Relaxed point defects in CaSe2Tl2 (Ibam)

Each is one defect in a periodic cell, named by the atoms that it adds and removes. Nearby atoms may have rearranged, and its site needn't be the most stable one. Unless it was free, the lattice is the bulk crystal's, which may come from another functional.

One interstitial H atom (Ca10HSe20Tl20, charge +1), loosely relaxed in r2SCAN:
51
Lattice="-10.2943 6.6807 -3.5723 -10.2943 -6.6807 -3.5723 -3.4314 6.6807 10.7169" pbc="T T T"
Tl -16.084 -1.982 -3.71
Se -12.263 -1.642 -3.739
Tl -12.66 -4.693 -3.625
Tl -11.568 2.032 -3.467
Tl -18.292 2.067 -3.493
Se -15.253 1.659 -3.394
Tl -14.851 4.631 -3.436
Se -11.836 5.016 -3.418
Ca -13.761 -0.187 -1.775
Ca -6.684 -0.205 -1.788
Ca -10.392 6.808 -1.746
Se -12.207 1.626 -0.156
Se -19.076 1.706 -0.197
Se -15.622 5.027 -0.19
Se -8.794 4.999 -0.218
Se -5.314 1.699 -0.146
Tl -9.197 1.943 -0.064
Tl -16.047 2.034 -0.091
Tl -19.501 4.695 -0.062
Tl -12.615 4.639 -0.008
Tl -11.433 -2.039 0.112
Se -8.369 -1.609 0.071
Se -11.833 8.308 0.187
Ca -13.752 0.211 1.795
Ca -6.858 0.168 1.76
Ca -17.17 6.461 1.752
Ca -10.249 6.496 1.766
Se -12.195 -1.633 3.385
Se -15.717 8.323 3.413
Tl -12.654 8.684 3.434
Tl -11.347 2.055 3.508
Tl -7.917 4.726 3.538
Tl -4.564 2.014 3.6
H -21.446 7.053 3.622
Se -8.333 1.696 3.697
Tl -14.813 4.706 3.651
Se -18.792 5.093 3.67
Se -11.807 5.062 3.712
Se -15.197 1.694 3.789
Se -4.943 5.021 3.756
Ca -13.771 -0.261 5.325
Ca -17.251 6.826 5.344
Ca -10.267 6.888 5.296
Tl -8.811 2.289 6.875
Se -8.601 5.201 6.872
Se -12.134 1.531 7
Tl -5.63 4.654 7.009
Tl -12.754 4.923 7.186
Tl -7.907 8.769 7.159
Se -11.925 8.047 7.332
Tl -11.554 11.007 7.257

One interstitial H atom (Ca10HSe20Tl20, charge -1), loosely relaxed in r2SCAN:
51
Lattice="-10.2943 6.6807 -3.5723 -10.2943 -6.6807 -3.5723 -3.4314 6.6807 10.7169" pbc="T T T"
Se -12.024 5.264 -3.943
Se -15.217 1.651 -3.609
Tl -18.279 1.994 -3.636
Tl -15.022 4.682 -3.616
Tl -12.593 -4.713 -3.547
Tl -15.849 -1.992 -3.54
Se -12.102 -1.582 -3.515
Tl -11.371 2.406 -3.269
Ca -6.938 0.148 -1.803
Ca -13.58 0.163 -1.795
H -10.204 3.648 -1.825
Ca -10.265 6.079 -1.789
Tl -9.17 2.406 -0.281
Se -11.798 8.171 -0.303
Tl -11.474 -2.148 -0.156
Se -8.475 -1.577 -0.118
Tl -16.047 2.052 -0.053
Se -15.696 5.096 -0.057
Tl -19.481 4.663 -0.013
Se -19.081 1.695 0.122
Se -5.367 1.654 0.053
Tl -12.723 4.668 0.114
Se -12.213 1.65 0.218
Se -8.542 5.268 0.394
Ca -7.054 0.069 1.74
Ca -13.759 -0.152 1.79
Ca -17.142 6.732 1.777
Ca -10.36 6.927 1.794
Tl -11.364 2.024 3.411
Se -11.813 5.042 3.42
Se -4.889 5.066 3.37
Se -15.205 1.682 3.464
Tl -4.543 2.015 3.47
Se -15.637 8.377 3.541
Se -8.373 1.725 3.626
Tl -14.831 4.651 3.642
Tl -7.902 4.735 3.551
Se -18.623 5.071 3.566
Se -12.2 -1.662 3.677
Tl -12.665 8.656 3.69
Ca -13.621 0.21 5.34
Ca -10.214 6.481 5.326
Ca -17.032 6.727 5.379
Se -11.785 8.257 6.89
Tl -11.334 11.24 6.99
Tl -7.945 8.723 7.141
Tl -9.178 1.996 7.19
Tl -5.772 4.708 7.165
Tl -12.539 4.552 7.274
Se -8.795 5.032 7.322
Se -12.197 1.489 7.428

One interstitial H atom (Ca10HSe20Tl20, atomic moments summing to 0.3 μB), loosely relaxed in r2SCAN:
51
Lattice="-10.2943 6.6807 -3.5723 -10.2943 -6.6807 -3.5723 -3.4314 6.6807 10.7169" pbc="T T T"
Se -12.249 -1.664 -3.754
Tl -16.074 -2.066 -3.625
Tl -11.596 1.958 -3.616
Tl -12.613 -4.729 -3.536
Tl -18.342 2.119 -3.488
Se -11.889 4.957 -3.45
Tl -14.899 4.541 -3.394
Se -15.258 1.607 -3.26
Ca -6.723 -0.273 -1.779
Ca -10.257 6.617 -1.822
Ca -13.686 -0.228 -1.742
Se -19.065 1.701 -0.284
Se -5.267 1.675 -0.299
Se -12.203 1.638 -0.134
Se -8.739 4.944 -0.113
Se -15.581 5.032 -0.093
Se -11.57 8.359 -0.084
Tl -11.311 -1.991 0.044
Tl -9.205 1.871 0.017
Tl -16.076 1.994 -0.04
Tl -12.605 4.619 -0.016
Tl -19.431 4.727 -0.05
Se -8.296 -1.524 0.251
Ca -10.318 6.518 1.731
Ca -13.765 0.229 1.789
Ca -6.611 0.332 1.842
Ca -17.175 6.506 1.82
Tl -12.797 8.801 3.113
Se -12.147 -1.562 3.356
Tl -11.341 2.05 3.498
Tl -7.949 4.76 3.498
H -21.342 7.11 3.473
Tl -14.857 4.707 3.628
Se -18.911 5.111 3.631
Se -8.314 1.705 3.726
Se -11.87 5.102 3.718
Se -4.966 5.055 3.749
Se -15.972 8.363 3.672
Se -15.176 1.697 3.798
Tl -4.349 2.055 3.996
Ca -10.414 7.079 5.236
Ca -13.83 -0.334 5.284
Ca -17.438 6.722 5.43
Se -8.639 5.348 6.775
Se -12.155 1.419 6.908
Tl -8.847 2.396 6.891
Tl -5.713 4.673 6.997
Tl -12.732 4.855 7.06
Tl -7.881 8.749 7.142
Tl -11.578 10.917 7.231
Se -11.981 7.99 7.426
